Relaxed point defects in SiZnP2 (Pna21)

Each is one defect in a periodic cell, named by the atoms that it adds and removes. Nearby atoms may have rearranged, and its site needn't be the most stable one. Unless it was free, the lattice is the bulk crystal's, which may come from another functional.

One interstitial Si atom (P48Si25Zn24, charge +3, atomic moments summing to 0.5 μB), relaxed in r2SCAN:
97
Lattice="6.4613 -7.596 0 -6.4613 -7.596 0 0 0 -18.5029" pbc="T T T"
P -1.76 -12.284 -16.265
P -5.016 -6.709 -16.261
P 1.474 -6.708 -16.26
P 1.58 -10.387 -16.165
P 4.816 -8.605 -16.166
P -1.755 -4.675 -16.238
P -1.631 -8.629 -16.141
P 1.588 -2.784 -16.147
Zn -2.785 -6.683 -15.619
Zn 0.452 -12.331 -15.476
Si 3.702 -10.424 -15.458
Si 0.499 -8.552 -15.452
Zn 3.689 -6.654 -15.471
Zn 0.468 -4.743 -15.479
Si -2.747 -10.455 -15.443
Si 0.471 -0.962 -15.448
P -2.683 -10.523 -13.177
P 3.751 -10.441 -13.196
P 0.537 -8.51 -13.185
P 0.474 -0.872 -13.182
P 0.539 -12.384 -13.112
P 3.805 -6.579 -13.1
P 0.615 -4.764 -13.106
P -2.631 -6.534 -13.049
Si -0.537 -14.226 -12.364
Zn -3.813 -8.663 -12.427
Si -0.386 -6.633 -12.446
Si 2.734 -4.749 -12.367
Si -3.817 -4.616 -12.44
Zn -0.519 -2.845 -12.366
Zn -0.505 -10.431 -12.318
Zn 2.73 -8.51 -12.335
Si -2.716 -6.667 -10.763
P -0.541 -14.298 -10.107
P -0.513 -6.741 -10.109
P -3.743 -4.666 -10.138
P 2.723 -4.682 -10.108
P -0.387 -10.455 -9.964
P 2.817 -8.604 -9.981
P -0.425 -2.761 -10.015
P -3.598 -8.626 -9.944
Zn -1.557 -12.373 -9.194
Si 1.719 -10.393 -9.168
Si -1.43 -8.661 -9.15
Si 4.95 -8.535 -9.222
Zn 1.807 -6.624 -9.162
Zn -1.476 -4.651 -9.152
Si 1.662 -2.924 -9.211
Zn -4.908 -6.611 -9.138
P 4.983 -8.489 -6.971
P 1.755 -2.923 -6.976
P -1.584 -12.411 -6.856
P 1.758 -10.51 -6.937
P -1.461 -8.506 -6.926
P -4.817 -6.585 -6.832
P 1.646 -6.591 -6.844
P -1.582 -4.82 -6.841
Si -0.493 -14.246 -6.12
Zn -0.46 -10.476 -6.107
Zn -3.695 -8.551 -6.145
Zn 2.776 -8.542 -6.122
Si -0.471 -6.651 -6.111
Si -3.707 -4.753 -6.11
Si 2.757 -4.754 -6.119
Zn -0.462 -2.847 -6.14
P -0.5 -14.307 -3.881
P -0.498 -6.711 -3.873
P -3.73 -4.695 -3.873
P 2.727 -4.694 -3.88
P -0.568 -10.388 -3.782
P -3.798 -8.61 -3.81
P 2.669 -8.61 -3.792
P -0.566 -2.794 -3.806
Zn 0.521 -12.345 -3.069
Si -2.704 -10.445 -3.088
Si 3.767 -10.445 -3.085
Si 0.535 -8.552 -3.081
Zn -2.71 -6.659 -3.069
Zn 3.753 -6.653 -3.069
Zn 0.522 -4.742 -3.068
Si 0.53 -0.957 -3.091
P -2.736 -10.5 -0.839
P 3.732 -10.507 -0.836
P 0.495 -8.493 -0.834
P 0.498 -0.902 -0.842
P 0.403 -12.401 -0.727
P -2.83 -6.593 -0.719
P 3.634 -6.59 -0.728
P 0.406 -4.803 -0.722
Si -1.742 -12.343 -0.033
Zn 1.528 -10.447 -0.038
Zn -1.704 -8.548 -0.024
Zn 4.759 -8.545 -0.039
Si -4.977 -6.647 -0.035
Si 1.494 -6.646 -0.03
Si -1.736 -4.752 -0.023
Zn 1.528 -2.848 -0.022

P in place of one Zn atom (P49Si24Zn23, charge +3), relaxed in r2SCAN:
96
Lattice="6.4613 -7.596 0 -6.4613 -7.596 0 0 0 -18.5029" pbc="T T T"
Zn 1.557 -10.454 -18.499
P -1.743 -12.269 -16.262
P -1.755 -4.7 -16.264
P 4.822 -8.59 -16.16
P -4.99 -6.731 -16.225
P 1.485 -6.704 -16.238
P 1.605 -2.809 -16.16
P 1.619 -10.383 -16.069
P -1.627 -8.604 -16.15
Zn 0.463 -12.351 -15.464
Si 3.778 -10.436 -15.473
Zn -2.769 -6.664 -15.464
Zn 3.702 -6.626 -15.47
Zn 0.452 -4.732 -15.49
Si 0.475 -1.008 -15.479
Si -2.728 -10.437 -15.441
Si 0.489 -8.537 -15.418
P -2.706 -10.485 -13.179
P 0.539 -8.444 -13.157
P 0.596 -12.427 -13.097
P 3.81 -10.496 -13.122
P -2.688 -6.607 -13.093
P 3.773 -6.547 -13.104
P 0.511 -4.742 -13.066
P 0.477 -0.939 -13.13
Si -0.586 -14.201 -12.287
Zn -0.51 -10.441 -12.314
Zn -3.719 -8.58 -12.293
Zn 2.739 -8.49 -12.295
Si -0.594 -6.678 -12.291
Si -3.752 -4.807 -12.285
Si 2.734 -4.687 -12.321
P -0.518 -2.839 -12.314
P -0.503 -14.279 -10.067
P -0.504 -6.712 -10.066
P -3.756 -4.694 -10.062
P 2.73 -4.705 -10.093
P -0.414 -10.394 -9.979
P -3.635 -8.588 -9.97
P 2.794 -8.604 -9.978
P -0.439 -2.811 -10.032
Si 4.909 -8.491 -9.267
Si 1.794 -2.852 -9.274
Zn -1.532 -12.329 -9.213
Si 1.714 -10.445 -9.225
Si -1.493 -8.562 -9.225
Zn -4.766 -6.651 -9.208
Zn 1.693 -6.645 -9.223
Zn -1.581 -4.813 -9.227
P 1.758 -10.508 -6.976
P -1.475 -8.492 -6.974
P 4.997 -8.501 -7.014
P 1.739 -2.915 -7.018
P -1.591 -12.408 -6.872
P -4.812 -6.588 -6.871
P 1.648 -6.597 -6.881
P -1.578 -4.811 -6.882
Si -0.474 -14.24 -6.155
Zn -0.46 -10.455 -6.152
Zn -3.694 -8.545 -6.162
Zn 2.773 -8.547 -6.157
Si 2.741 -4.759 -6.157
Zn -0.467 -2.86 -6.156
Si -0.472 -6.651 -6.143
Si -3.71 -4.751 -6.147
P -0.502 -14.308 -3.902
P -0.498 -6.711 -3.889
P -3.731 -4.699 -3.898
P 2.725 -4.691 -3.906
P -0.562 -10.391 -3.808
P -3.795 -8.612 -3.818
P 2.671 -8.605 -3.811
P -0.568 -2.793 -3.818
Zn 0.525 -12.344 -3.073
Si -2.697 -10.448 -3.107
Si 3.759 -10.447 -3.11
Si 0.538 -8.555 -3.095
Zn -2.709 -6.657 -3.082
Zn 3.753 -6.649 -3.085
Zn 0.523 -4.745 -3.089
Si 0.531 -0.956 -3.111
P 0.502 -0.906 -0.851
P -2.722 -10.501 -0.849
P 3.74 -10.504 -0.85
P 0.516 -8.504 -0.826
P 0.423 -12.402 -0.706
P -2.828 -6.602 -0.721
P 3.636 -6.586 -0.726
P 0.409 -4.807 -0.731
Zn 4.764 -8.543 -0.054
Si -1.729 -12.341 -0.035
Zn -1.687 -8.549 -0.033
Si -4.968 -6.666 -0.023
Si 1.496 -6.642 -0.026
Si -1.734 -4.753 -0.047
Zn 1.536 -2.856 -0.049

P in place of one Zn atom (P49Si24Zn23, charge +1), relaxed in r2SCAN:
96
Lattice="6.4613 -7.596 0 -6.4613 -7.596 0 0 0 -18.5029" pbc="T T T"
Zn -1.726 -8.504 -18.501
P -5.384 -6.679 -16.415
P 1.487 -6.696 -16.256
P -1.814 -12.193 -16.246
P -1.716 -4.769 -16.182
P 1.554 -2.742 -16.16
P 1.541 -10.384 -16.138
P 4.756 -8.69 -16.147
P -1.617 -8.497 -16.067
Zn 0.384 -12.298 -15.419
Si 3.65 -10.488 -15.368
Si -2.815 -10.383 -15.379
Si 0.543 -8.513 -15.366
Zn 3.695 -6.649 -15.426
Zn 0.541 -4.741 -15.406
Si 0.409 -0.941 -15.448
P -2.736 -6.645 -15.304
P 0.54 -0.861 -13.186
P 0.614 -12.417 -13.083
P -2.672 -10.494 -13.141
P 3.782 -10.516 -13.138
P 0.583 -8.485 -13.126
P 3.846 -6.576 -13.075
P 0.637 -4.782 -13.059
P -2.504 -6.596 -13.044
Si -3.725 -4.742 -12.356
Si -0.493 -14.24 -12.337
Zn -0.445 -10.45 -12.319
Zn -3.721 -8.557 -12.336
Zn 2.799 -8.54 -12.314
Si -0.382 -6.635 -12.298
Si 2.759 -4.742 -12.333
Zn -0.455 -2.82 -12.322
P -0.492 -14.296 -10.087
P -0.485 -6.695 -10.064
P -3.715 -4.722 -10.103
P 2.743 -4.696 -10.086
P -0.387 -10.398 -9.973
P -3.622 -8.588 -9.982
P 2.842 -8.603 -9.97
P -0.394 -2.794 -9.975
Si 1.76 -10.457 -9.267
Si -1.476 -8.553 -9.26
Si 4.983 -8.548 -9.255
Si 1.753 -2.85 -9.265
Zn -1.531 -12.348 -9.243
Zn -4.768 -6.65 -9.233
Zn 1.709 -6.649 -9.237
Zn -1.531 -4.747 -9.236
P 1.774 -10.516 -6.997
P -1.467 -8.484 -6.996
P 4.991 -8.486 -6.992
P 1.771 -2.914 -6.998
P -1.581 -12.406 -6.881
P -4.815 -6.584 -6.877
P 1.652 -6.584 -6.873
P -1.577 -4.816 -6.878
Si -0.482 -14.241 -6.164
Zn -0.455 -10.448 -6.188
Zn -3.688 -8.54 -6.182
Zn 2.773 -8.541 -6.161
Si -0.474 -6.647 -6.153
Si -3.702 -4.757 -6.157
Zn -0.455 -2.856 -6.188
Si 2.757 -4.751 -6.15
P -0.514 -14.309 -3.917
P -0.504 -6.706 -3.895
P -3.747 -4.701 -3.904
P 2.725 -4.686 -3.891
P -0.589 -10.371 -3.834
P -3.81 -8.605 -3.83
P 2.651 -8.619 -3.794
P -0.587 -2.808 -3.833
Zn 0.495 -12.327 -3.132
Si 3.749 -10.465 -3.094
Si -2.713 -10.43 -3.102
Si 0.511 -8.55 -3.092
Zn -2.716 -6.654 -3.085
Zn 3.747 -6.653 -3.079
Zn 0.515 -4.744 -3.074
Si 0.508 -0.968 -3.14
P 0.461 -0.924 -0.901
P 0.366 -12.366 -0.781
P -2.737 -10.476 -0.835
P 3.726 -10.527 -0.821
P 0.481 -8.493 -0.824
P -2.906 -6.615 -0.722
P 3.631 -6.584 -0.719
P 0.375 -4.811 -0.7
Si -5.102 -6.648 -0.075
Si -1.756 -12.32 -0.02
Zn 1.527 -10.448 -0.021
Zn 4.756 -8.553 -0.025
Si 1.489 -6.647 -0.025
Si -1.78 -4.814 -0.022
Zn 1.527 -2.838 -0.038

P in place of one Zn atom (P49Si24Zn23, charge +2, atomic moments summing to 0.5 μB), loosely relaxed in r2SCAN:
96
Lattice="6.4613 -7.596 0 -6.4613 -7.596 0 0 0 -18.5029" pbc="T T T"
P -1.755 -12.221 -16.259
P -5.109 -6.694 -16.315
P 1.501 -6.696 -16.255
P 1.557 -10.356 -16.152
P 4.816 -8.644 -16.163
P -1.757 -4.74 -16.209
P -1.648 -8.534 -16.116
P 1.558 -2.783 -16.148
Zn 0.443 -12.294 -15.406
Si -2.805 -10.434 -15.37
Si 3.661 -10.428 -15.361
Si 0.524 -8.499 -15.373
P -2.77 -6.643 -15.374
Zn 3.712 -6.638 -15.41
Zn 0.507 -4.771 -15.388
Si 0.458 -0.976 -15.39
P 0.579 -12.41 -13.074
P -2.709 -10.496 -13.137
P 3.751 -10.493 -13.132
P 0.534 -8.493 -13.137
P -2.587 -6.591 -13.075
P 3.823 -6.576 -13.066
P 0.601 -4.789 -13.055
P 0.518 -0.879 -13.149
Si -3.766 -4.72 -12.352
Si -0.516 -14.241 -12.321
Zn -0.499 -10.454 -12.315
Zn -3.748 -8.56 -12.319
Zn 2.745 -8.52 -12.304
Si -0.427 -6.643 -12.319
Si 2.729 -4.747 -12.323
Zn -0.497 -2.842 -12.306
P -0.493 -14.293 -10.077
P -0.501 -6.694 -10.083
P -3.718 -4.712 -10.1
P 2.737 -4.693 -10.08
P -0.396 -10.396 -9.978
P -3.615 -8.591 -9.976
P 2.836 -8.602 -9.97
P -0.404 -2.792 -9.969
Si 1.748 -10.451 -9.265
Si -1.475 -8.553 -9.253
Si 1.742 -2.845 -9.263
Zn -1.527 -12.344 -9.236
Si 4.976 -8.544 -9.244
Zn -4.758 -6.651 -9.236
Zn 1.711 -6.648 -9.234
Zn -1.526 -4.743 -9.236
P 1.763 -10.513 -6.996
P -1.467 -8.483 -6.989
P 4.99 -8.481 -6.981
P 1.76 -2.91 -6.997
P -1.585 -12.405 -6.876
P -4.812 -6.587 -6.88
P 1.65 -6.588 -6.874
P -1.581 -4.812 -6.879
Si -0.476 -14.235 -6.161
Zn -0.459 -10.45 -6.176
Zn -3.687 -8.543 -6.182
Zn 2.772 -8.545 -6.162
Si -0.473 -6.642 -6.159
Si -3.708 -4.752 -6.165
Si 2.749 -4.747 -6.157
Zn -0.461 -2.853 -6.177
P -0.505 -14.304 -3.907
P -0.498 -6.706 -3.901
P -3.737 -4.695 -3.91
P 2.721 -4.692 -3.897
P -0.581 -10.384 -3.817
P -3.808 -8.608 -3.827
P 2.656 -8.61 -3.8
P -0.581 -2.8 -3.819
Zn 0.518 -12.338 -3.114
Si 3.751 -10.454 -3.106
Si -2.713 -10.439 -3.114
Si 0.516 -8.551 -3.107
Zn -2.711 -6.656 -3.126
Zn 3.752 -6.649 -3.093
Zn 0.515 -4.741 -3.081
Si 0.516 -0.959 -3.13
P 0.483 -0.915 -0.872
P -2.737 -10.496 -0.845
P 3.727 -10.518 -0.831
P 0.493 -8.493 -0.839
P 0.388 -12.382 -0.747
P -2.865 -6.614 -0.748
P 3.626 -6.589 -0.727
P 0.386 -4.804 -0.706
Si -5.019 -6.648 -0.087
Si -1.75 -12.336 -0.032
Zn 1.527 -10.442 -0.031
Zn -1.712 -8.529 -0.047
Zn 4.756 -8.549 -0.042
Si 1.487 -6.648 -0.027
Si -1.766 -4.796 -0.049
Zn 1.528 -2.844 -0.03

Zn in place of one P atom (P47Si24Zn25, charge +1), loosely relaxed in r2SCAN:
96
Lattice="6.4613 -7.596 0 -6.4613 -7.596 0 0 0 -18.5029" pbc="T T T"
P -1.713 -12.208 -16.254
P 4.887 -8.45 -16.292
P -4.947 -6.662 -16.253
P 1.489 -6.675 -16.259
P -1.761 -4.585 -16.268
P 1.628 -10.333 -16.157
P -1.642 -8.546 -16.126
P 1.592 -2.756 -16.149
Si 3.802 -10.229 -15.547
Si 0.496 -8.524 -15.451
Zn 3.716 -6.578 -15.483
Zn 0.449 -4.715 -15.481
Si 0.499 -0.904 -15.474
Zn 0.51 -12.298 -15.411
Si -2.743 -10.396 -15.429
Zn -2.747 -6.566 -15.413
Zn 3.645 -10.658 -13.273
P -2.749 -10.5 -13.171
P 0.478 -8.533 -13.177
P 0.44 -0.873 -13.201
P 3.789 -6.549 -13.12
P 0.516 -4.846 -13.11
P 0.578 -12.432 -13.035
P -2.702 -6.629 -13.045
Si 2.674 -4.735 -12.374
Si -0.553 -14.236 -12.33
Zn -0.551 -10.498 -12.319
Zn -3.787 -8.583 -12.315
Si -0.573 -6.692 -12.333
Zn 2.549 -8.243 -12.188
Si -3.79 -4.841 -12.151
Zn -0.202 -2.834 -12.205
P -0.532 -14.341 -10.082
P -0.526 -6.75 -10.086
P 2.7 -4.748 -10.117
P -0.434 -10.441 -9.972
P -3.667 -8.66 -9.965
P 2.831 -8.721 -9.967
P -3.795 -4.824 -9.938
P -0.429 -2.853 -9.919
Si -1.515 -8.598 -9.251
Zn 1.673 -6.707 -9.266
Zn -1.566 -12.394 -9.243
Si 1.693 -10.539 -9.215
Si 4.964 -8.582 -9.236
Zn -4.826 -6.762 -9.166
Zn -1.566 -4.818 -9.215
Si 1.738 -2.916 -9.233
P 1.748 -10.541 -6.962
P -1.48 -8.51 -6.991
P 4.976 -8.508 -6.979
P 1.758 -2.951 -6.977
P -1.588 -12.431 -6.883
P 1.646 -6.618 -6.897
P -1.58 -4.835 -6.863
P -4.827 -6.63 -6.831
Zn -0.475 -10.471 -6.159
Zn -3.686 -8.58 -6.159
Zn 2.757 -8.567 -6.158
Si -0.478 -6.672 -6.158
Si 2.754 -4.784 -6.153
Zn -0.463 -2.871 -6.158
Si -0.489 -14.26 -6.141
Si -3.71 -4.785 -6.14
P -0.501 -14.307 -3.895
P -0.494 -6.714 -3.906
P -3.731 -4.696 -3.893
P 2.73 -4.697 -3.903
P -0.563 -10.388 -3.813
P -3.78 -8.612 -3.823
P 2.667 -8.604 -3.814
P -0.559 -2.787 -3.814
Zn 0.523 -12.342 -3.079
Si -2.693 -10.445 -3.101
Si 3.766 -10.441 -3.114
Si 0.534 -8.548 -3.1
Zn -2.702 -6.651 -3.08
Zn 3.754 -6.647 -3.089
Zn 0.523 -4.746 -3.086
Si 0.55 -0.947 -3.112
P 3.747 -10.472 -0.865
P 0.543 -0.879 -0.867
P -2.706 -10.47 -0.845
P 0.516 -8.471 -0.846
P 0.423 -12.381 -0.729
P -2.805 -6.567 -0.728
P 3.637 -6.545 -0.747
P 0.42 -4.779 -0.736
Zn 4.798 -8.494 -0.128
Si -1.719 -12.311 -0.024
Zn 1.548 -10.422 -0.032
Zn -1.677 -8.512 0
Si -4.945 -6.622 -0.025
Si 1.504 -6.62 -0.031
Si -1.724 -4.714 -0.034
Zn 1.554 -2.831 -0.021

Zn in place of one P atom (P47Si24Zn25, charge +3), relaxed in r2SCAN:
96
Lattice="6.4613 -7.596 0 -6.4613 -7.596 0 0 0 -18.5029" pbc="T T T"
P -1.781 -12.304 -16.272
Zn -5.065 -6.735 -16.33
P 1.449 -6.691 -16.266
P -1.847 -4.66 -16.285
P 1.563 -10.306 -16.189
P -1.712 -8.624 -16.177
P 4.801 -8.602 -16.13
P 1.547 -2.803 -16.129
Si -2.788 -10.467 -15.377
Si 3.672 -10.422 -15.385
Si 0.437 -8.501 -15.415
Zn 3.654 -6.666 -15.406
Zn 0.4 -4.786 -15.403
Zn 0.299 -12.002 -15.278
Zn -2.458 -6.622 -15.264
Si 0.389 -1.117 -15.231
P 0.486 -8.507 -13.165
P 0.581 -12.48 -13.063
P -2.736 -10.535 -13.138
P 3.714 -10.512 -13.146
P 3.77 -6.602 -13.069
P 0.543 -4.839 -13.06
P -2.688 -6.623 -12.989
P 0.482 -0.942 -13.037
Si -0.583 -14.278 -12.304
Zn -0.529 -10.471 -12.324
Zn -3.748 -8.605 -12.267
Zn 2.691 -8.556 -12.315
Si -0.529 -6.687 -12.306
Si -3.759 -4.756 -12.314
Si 2.678 -4.774 -12.327
Zn -0.568 -2.947 -12.261
P -0.521 -14.302 -10.069
P -0.505 -6.717 -10.065
P -3.757 -4.706 -10.077
P 2.705 -4.709 -10.084
P -0.414 -10.419 -9.975
P 2.809 -8.614 -9.975
P -3.644 -8.621 -9.942
P -0.43 -2.811 -9.943
Si -1.497 -8.575 -9.251
Zn -1.563 -12.356 -9.242
Si 1.725 -10.454 -9.248
Si 4.942 -8.552 -9.248
Zn -4.778 -6.669 -9.24
Zn 1.694 -6.664 -9.239
Zn -1.563 -4.783 -9.239
Si 1.724 -2.871 -9.244
P 1.751 -10.509 -6.981
P -1.468 -8.489 -6.979
P 4.978 -8.486 -6.989
P 1.755 -2.921 -6.986
P -1.595 -12.399 -6.881
P -4.824 -6.589 -6.88
P 1.65 -6.591 -6.884
P -1.589 -4.819 -6.884
Si -0.492 -14.234 -6.179
Zn -0.461 -10.464 -6.17
Zn -3.692 -8.543 -6.201
Zn 2.768 -8.542 -6.179
Si -0.468 -6.643 -6.171
Si -3.716 -4.758 -6.171
Si 2.742 -4.756 -6.161
Zn -0.463 -2.854 -6.196
P -0.521 -14.299 -3.916
P -0.499 -6.695 -3.915
P -3.731 -4.679 -3.906
P 2.717 -4.695 -3.906
P -0.598 -10.354 -3.805
P -3.815 -8.601 -3.834
P 2.655 -8.595 -3.827
P -0.584 -2.799 -3.838
Zn 0.515 -12.326 -3.197
Zn -2.712 -6.656 -3.161
Si 0.507 -0.954 -3.156
Si -2.739 -10.442 -3.114
Si 3.752 -10.422 -3.124
Si 0.529 -8.526 -3.116
Zn 3.742 -6.646 -3.092
Zn 0.516 -4.733 -3.097
P -2.769 -10.481 -0.852
P 3.733 -10.469 -0.865
P 0.482 -8.453 -0.862
P 0.479 -0.869 -0.873
P 0.364 -12.284 -0.783
P -2.82 -6.578 -0.762
P 3.615 -6.588 -0.732
P 0.391 -4.77 -0.737
Si -4.987 -6.548 -0.316
Si -1.784 -12.327 -0.053
Zn 1.546 -10.373 -0.056
Si -1.753 -4.716 -0.062
Zn -1.709 -8.55 -0.05
Zn 4.755 -8.527 -0.01
Si 1.471 -6.616 -0.029
Zn 1.502 -2.817 -0.014

Zn in place of one P atom (P47Si24Zn25, charge -1), relaxed in r2SCAN:
96
Lattice="6.4613 -7.596 0 -6.4613 -7.596 0 0 0 -18.5029" pbc="T T T"
Zn 4.754 -8.545 -18.492
P -5.008 -6.707 -16.25
P 1.473 -6.719 -16.268
P -1.755 -4.675 -16.259
P -1.767 -12.275 -16.237
P 1.589 -10.405 -16.181
P -1.644 -8.61 -16.155
P 1.591 -2.757 -16.169
P 4.806 -8.61 -16.128
Si 0.489 -8.578 -15.452
Zn -2.782 -6.644 -15.461
Zn 0.482 -4.722 -15.485
Zn 0.46 -12.337 -15.408
Si -2.756 -10.429 -15.414
Si 3.698 -10.447 -15.409
Zn 3.682 -6.65 -15.411
Si 0.471 -0.95 -15.404
P -2.727 -10.49 -13.162
P 3.721 -10.497 -13.153
P 0.5 -8.489 -13.23
P 0.574 -4.774 -13.171
P 0.581 -12.396 -13.053
P -2.659 -6.582 -13.133
P 3.779 -6.575 -13.057
P 0.5 -0.875 -13.148
Si -0.493 -6.633 -12.443
Si 2.669 -4.725 -12.381
Si -0.542 -14.226 -12.35
Zn -0.516 -10.428 -12.32
Zn -3.735 -8.518 -12.321
Zn 2.672 -8.538 -12.328
Si -3.732 -4.772 -12.35
Zn -0.522 -2.86 -12.347
Zn -0.63 -6.729 -10.163
P -0.522 -14.279 -10.094
P -3.625 -4.719 -10.08
P 2.685 -4.637 -10.114
P -0.425 -10.496 -9.962
P -3.629 -8.607 -9.961
P 2.69 -8.529 -9.958
P -0.481 -2.733 -9.99
Si 1.738 -10.488 -9.274
Si 4.894 -8.498 -9.289
Zn -4.758 -6.644 -9.268
Si 1.679 -2.796 -9.278
Zn -1.575 -12.376 -9.247
Si -1.478 -8.636 -9.206
Zn -1.369 -4.709 -9.158
Zn 1.634 -6.454 -9.12
P 1.742 -10.529 -6.993
P 4.952 -8.486 -7.009
P 1.716 -2.924 -7.002
P -1.626 -12.415 -6.878
P -1.531 -8.544 -6.934
P -4.845 -6.591 -6.884
P 1.612 -6.596 -6.805
P -1.615 -4.813 -6.826
Si -0.513 -14.247 -6.172
Zn -0.477 -10.469 -6.156
Zn -3.74 -8.56 -6.159
Zn 2.748 -8.568 -6.161
Zn -0.489 -2.846 -6.166
Si -0.539 -6.68 -6.146
Si -3.737 -4.762 -6.143
Si 2.713 -4.747 -6.139
P -0.526 -14.316 -3.915
P -0.528 -6.722 -3.888
P -3.767 -4.698 -3.887
P 2.704 -4.683 -3.888
P -0.588 -10.408 -3.802
P -3.831 -8.609 -3.805
P 2.641 -8.612 -3.806
P -0.594 -2.791 -3.813
Zn 0.493 -12.362 -3.07
Si 3.736 -10.45 -3.1
Si -2.722 -10.442 -3.093
Si 0.501 -8.562 -3.098
Zn -2.734 -6.656 -3.071
Zn 3.735 -6.649 -3.081
Zn 0.493 -4.753 -3.078
Si 0.499 -0.956 -3.093
P -2.736 -10.501 -0.842
P 3.727 -10.497 -0.849
P 0.489 -8.495 -0.849
P 0.482 -0.896 -0.843
P 0.385 -12.405 -0.727
P -2.849 -6.593 -0.721
P 3.626 -6.591 -0.728
P 0.39 -4.806 -0.728
Si -1.752 -12.343 -0.002
Zn 1.527 -10.452 -0.033
Zn -1.709 -8.547 -0.004
Si -4.993 -6.648 -0.007
Si 1.484 -6.65 -0.022
Si -1.756 -4.746 -0.018
Zn 1.526 -2.842 -0.023

Zn in place of one P atom (P47Si24Zn25, charge -3), relaxed in r2SCAN:
96
Lattice="6.4613 -7.596 0 -6.4613 -7.596 0 0 0 -18.5029" pbc="T T T"
Si -1.757 -12.333 -18.495
Zn -1.708 -8.542 -18.488
Zn 4.755 -8.545 -18.491
P 1.47 -6.724 -16.269
P -1.765 -4.68 -16.252
P -1.776 -12.262 -16.23
P 1.583 -10.4 -16.179
P -5.013 -6.708 -16.249
P 1.583 -2.759 -16.155
P -1.651 -8.598 -16.137
P 4.803 -8.619 -16.127
Zn 0.476 -4.734 -15.46
Zn 0.455 -12.335 -15.4
Si 3.689 -10.452 -15.39
Si -2.764 -10.417 -15.386
Si 0.482 -8.573 -15.415
Zn -2.8 -6.635 -15.405
Zn 3.682 -6.649 -15.407
Si 0.465 -0.949 -15.384
P 0.49 -8.429 -13.199
P 0.56 -12.375 -13.054
P -2.728 -10.478 -13.139
P 3.717 -10.494 -13.139
P -2.666 -6.57 -13.093
P 3.786 -6.563 -13.064
P 0.573 -4.784 -13.148
P 0.495 -0.876 -13.133
Si -0.541 -14.218 -12.335
Zn -0.505 -10.379 -12.304
Zn -3.74 -8.505 -12.264
Zn 2.668 -8.516 -12.309
Si -0.518 -6.594 -12.304
Si -3.76 -4.762 -12.326
Si 2.671 -4.724 -12.347
Zn -0.517 -2.876 -12.317
P -0.523 -14.296 -10.089
Zn -0.5 -6.698 -10.062
P -3.74 -4.675 -10.066
P 2.739 -4.695 -10.097
P -0.457 -10.376 -9.952
P 2.832 -8.577 -9.956
P -0.444 -2.866 -9.968
P -3.698 -8.645 -9.914
Zn -1.524 -12.334 -9.297
Si 1.687 -10.424 -9.3
Si 4.986 -8.593 -9.306
Zn -4.773 -6.652 -9.28
Si 1.672 -2.895 -9.289
Si -1.536 -8.517 -9.239
Zn 1.681 -6.639 -9.245
Zn -1.545 -4.774 -9.238
P 1.729 -10.518 -7.008
P -1.529 -8.529 -6.953
P 4.985 -8.504 -7.024
P 1.736 -2.956 -7.006
P -1.613 -12.42 -6.899
P -4.834 -6.592 -6.883
P 1.632 -6.597 -6.883
P -1.627 -4.811 -6.875
Si -0.503 -14.252 -6.192
Zn -0.484 -10.462 -6.17
Zn -3.73 -8.574 -6.177
Zn 2.763 -8.551 -6.218
Si -0.515 -6.668 -6.202
Si 2.725 -4.79 -6.159
Si -3.732 -4.746 -6.166
Zn -0.475 -2.871 -6.2
P -0.525 -14.316 -3.921
P -0.518 -6.711 -3.924
P -3.777 -4.694 -3.896
P 2.72 -4.684 -3.897
P -0.592 -10.392 -3.8
P -3.831 -8.608 -3.808
P 2.646 -8.608 -3.838
P -0.595 -2.795 -3.83
Zn 0.483 -12.354 -3.073
Si -2.725 -10.441 -3.089
Si 3.734 -10.448 -3.114
Si 0.51 -8.546 -3.117
Zn -2.723 -6.647 -3.089
Zn 3.736 -6.649 -3.084
Zn 0.507 -4.752 -3.092
Si 0.497 -0.96 -3.104
P 3.727 -10.495 -0.859
P 0.485 -8.489 -0.857
P -2.738 -10.49 -0.835
P 0.484 -0.894 -0.847
P 0.378 -12.399 -0.725
P -2.849 -6.588 -0.725
P 3.626 -6.585 -0.724
P 0.388 -4.804 -0.734
Zn 1.527 -10.446 -0.025
Si -4.996 -6.643 -0.004
Si 1.481 -6.649 -0.017
Si -1.758 -4.741 -0.01
Zn 1.522 -2.841 -0.008
